Relaxed structures from a DFT study of the recoil ejection of O from the surface of initially bare TiN(100), then modified (N replaced by O: 2.8 per nm²)

They can include metastable forms, forms that only their symmetry keeps from distorting, and reference structures, such as a clean host or a free molecule. Many lattices were held, and may come from another functional. Learned potentials proposed many of the starting structures, and made any amorphous part.

A slab (30 N, 2 O and 32 Ti atoms), relaxed in r2SCAN with the first 32 atoms held:
64
Lattice="8.4487 0 0 0 8.4487 0 0 0 20.4" pbc="T T F"
N 0 0 2
Ti 2.112 0 2
N 4.224 0 2
Ti 6.337 0 2
Ti 0 2.112 2
N 2.112 2.112 2
Ti 4.224 2.112 2
N 6.337 2.112 2
N 0 4.224 2
Ti 2.112 4.224 2
N 4.224 4.224 2
Ti 6.337 4.224 2
Ti 0 6.337 2
N 2.112 6.337 2
Ti 4.224 6.337 2
N 6.337 6.337 2
Ti 0 0 4.112
N 2.112 0 4.112
Ti 4.224 0 4.112
N 6.337 0 4.112
N 0 2.112 4.112
Ti 2.112 2.112 4.112
N 4.224 2.112 4.112
Ti 6.337 2.112 4.112
Ti 0 4.224 4.112
N 2.112 4.224 4.112
Ti 4.224 4.224 4.112
N 6.337 4.224 4.112
N 0 6.337 4.112
Ti 2.112 6.337 4.112
N 4.224 6.337 4.112
Ti 6.337 6.337 4.112
Ti 6.356 0.019 6.189
Ti 8.43 2.092 6.189
Ti 2.098 4.211 6.241
Ti 4.238 6.351 6.241
Ti 2.102 0.008 6.312
N 8.446 0.003 6.263
N 2.101 2.116 6.262
Ti 4.234 2.104 6.312
N 6.339 2.109 6.262
N 0.004 4.212 6.263
N 4.213 4.236 6.254
Ti 6.344 4.214 6.312
N 2.123 6.326 6.255
N 6.332 6.348 6.263
Ti 8.441 6.347 6.312
N 4.237 8.445 6.263
Ti 2.22 2.127 8.29
Ti 6.23 2.218 8.285
Ti 4.214 4.235 8.286
Ti 0.015 4.33 8.29
Ti 6.322 6.229 8.29
Ti 2.122 6.327 8.286
Ti 0.105 8.344 8.286
Ti 4.118 8.434 8.29
O 6.373 0.041 8.366
O 8.408 2.076 8.366
N 2.092 4.203 8.449
N 4.246 6.357 8.45
N 2.105 0.012 8.502
N 4.231 2.101 8.501
N 6.348 4.218 8.501
N 8.437 6.344 8.502
